Relaxed structures: Im-3m Nb(110) on C2/m MgMoO4(110)

6 cells of Nb(110) on 1 of MgMoO4(110), with [001] along [1-10]; the film is strained by +4.7% and −2.3% in the plane and −1.1% along its normal. The learned potential PET-MAD placed the film on the substrate, for up to three pairs of terminations. DFT then relaxed up to 6 Å on each side of the interface, with the rest of the substrate held and the rest of the film rigid, and the same atoms of each slab alone.

The interface (Mg12Mo12Nb30O48), relaxed in r2SCAN+rVV10:
102
Lattice="6.8867 0 0 1.5586 6.8432 0 0 0 43.2" pbc="T T F"
O 5.512 4.83 6.862
O 5.163 0.81 7.093
O 7.186 2.544 7.117
Mg 5.141 2.883 7.322
O 3.134 3.111 7.293
O 1.417 5.367 7.298
O 2.33 0.213 7.354
Mg 0.319 0.488 7.489
Mo 5.491 6.407 7.643
Mo 1.557 3.679 7.794
O 5.002 3.067 9.292
O 0.619 0.652 9.448
O 5.786 6.157 9.351
O 1.351 3.63 9.527
Mo 4.761 2.995 11.01
Mo 0.877 0.252 11.118
Mg 6.024 6.198 11.386
O 3.998 6.378 11.362
O 4.911 1.319 11.494
O 3.184 3.532 11.473
O 8.083 5.842 11.478
Mg 1.202 3.787 11.56
O 5.986 4.106 11.815
O 0.892 1.812 12.016
O 6.204 6.262 13.491
O 1.111 3.969 13.692
Mg 5.895 4.287 13.947
Mg 1.079 1.882 14.1
O 5.904 2.239 14.057
O 2.18 6.76 14.091
O 3.107 1.673 14.179
O 3.903 4.514 14.154
Mo 4.679 0.965 14.422
Mo 2.308 5.067 14.562
O 5.858 4.522 15.948
O 4.937 0.556 16.094
O 1.327 2.078 16.116
O 1.966 4.955 16.262
Mo 5.516 4.41 17.648
Mo 1.586 1.669 17.788
O 3.158 0.961 18.031
Mg 5.186 0.752 18.11
O 5.643 2.718 18.119
O 3.92 4.963 18.056
O 0.361 0.395 18.154
Mg 1.929 5.19 18.263
O 6.713 5.509 18.518
O 1.619 3.215 18.719
O 5.373 0.822 20.194
O 1.838 5.372 20.395
O 1.401 1.314 20.652
O 4.715 5.93 20.714
O 3.779 3.147 20.763
O 6.613 3.637 20.757
Mg 6.681 5.695 20.789
Mg 1.767 3.284 20.857
Mo 5.329 2.412 21.027
Mo 3.124 6.477 21.113
O 5.459 2.009 22.714
O 2.913 6.417 22.826
O 1.902 3.33 22.931
O 6.626 5.721 22.87
Mg 5.945 2.233 24.574
Mo 2.46 3.045 24.6
Mo 6.091 5.913 24.559
Mg 2.601 6.694 24.695
O 5.97 0.243 25.043
O 1.004 1.85 25.002
O 4.027 2.275 25.095
O 5.846 4.146 25.085
O 4.55 6.701 25.079
O 2.769 4.78 25.18
Nb 0.981 2.182 27.104
Nb 6.162 4.358 27.138
Nb 7.557 6.738 27.127
Nb 2.378 4.556 27.19
Nb 4.215 2.148 27.264
Nb 4.322 6.777 27.28
Nb 2.596 2.197 29.523
Nb 6.052 2.154 29.503
Nb 4.271 4.457 29.464
Nb 5.938 6.723 29.519
Nb 2.486 6.767 29.514
Nb 7.705 4.457 29.567
Nb 0.881 2.179 31.793
Nb 4.325 2.179 31.793
Nb 2.549 4.46 31.793
Nb 5.992 4.46 31.793
Nb 4.216 6.741 31.793
Nb 7.659 6.741 31.793
Nb 2.601 2.181 34.124
Nb 6.044 2.181 34.124
Nb 4.268 4.462 34.124
Nb 7.711 4.462 34.124
Nb 2.492 6.743 34.124
Nb 5.935 6.743 34.124
Nb 0.872 2.185 36.33
Nb 4.315 2.185 36.33
Nb 2.539 4.466 36.33
Nb 5.982 4.466 36.33
Nb 4.206 6.747 36.33
Nb 7.65 6.747 36.33

The strained slab of Im-3m Nb(110) alone (Nb30), relaxed in r2SCAN+rVV10:
30
Lattice="6.8867 0 0 1.5586 6.8432 0 0 0 22.4" pbc="T T F"
Nb 0.881 2.174 6.665
Nb 4.325 2.174 6.664
Nb 2.549 4.456 6.665
Nb 5.992 4.456 6.665
Nb 4.216 6.737 6.664
Nb 7.66 6.737 6.665
Nb 2.612 2.178 8.885
Nb 6.055 2.178 8.885
Nb 4.279 4.459 8.885
Nb 7.722 4.459 8.885
Nb 2.503 6.74 8.885
Nb 5.946 6.74 8.885
Nb 0.898 2.18 11.201
Nb 4.342 2.18 11.201
Nb 2.566 4.461 11.201
Nb 6.009 4.461 11.201
Nb 4.233 6.742 11.201
Nb 7.676 6.742 11.201
Nb 2.618 2.182 13.531
Nb 6.061 2.182 13.531
Nb 4.285 4.463 13.531
Nb 7.729 4.463 13.531
Nb 2.509 6.744 13.531
Nb 5.952 6.744 13.531
Nb 0.889 2.186 15.737
Nb 4.332 2.186 15.737
Nb 2.556 4.467 15.737
Nb 5.999 4.467 15.737
Nb 4.223 6.748 15.737
Nb 7.667 6.748 15.737
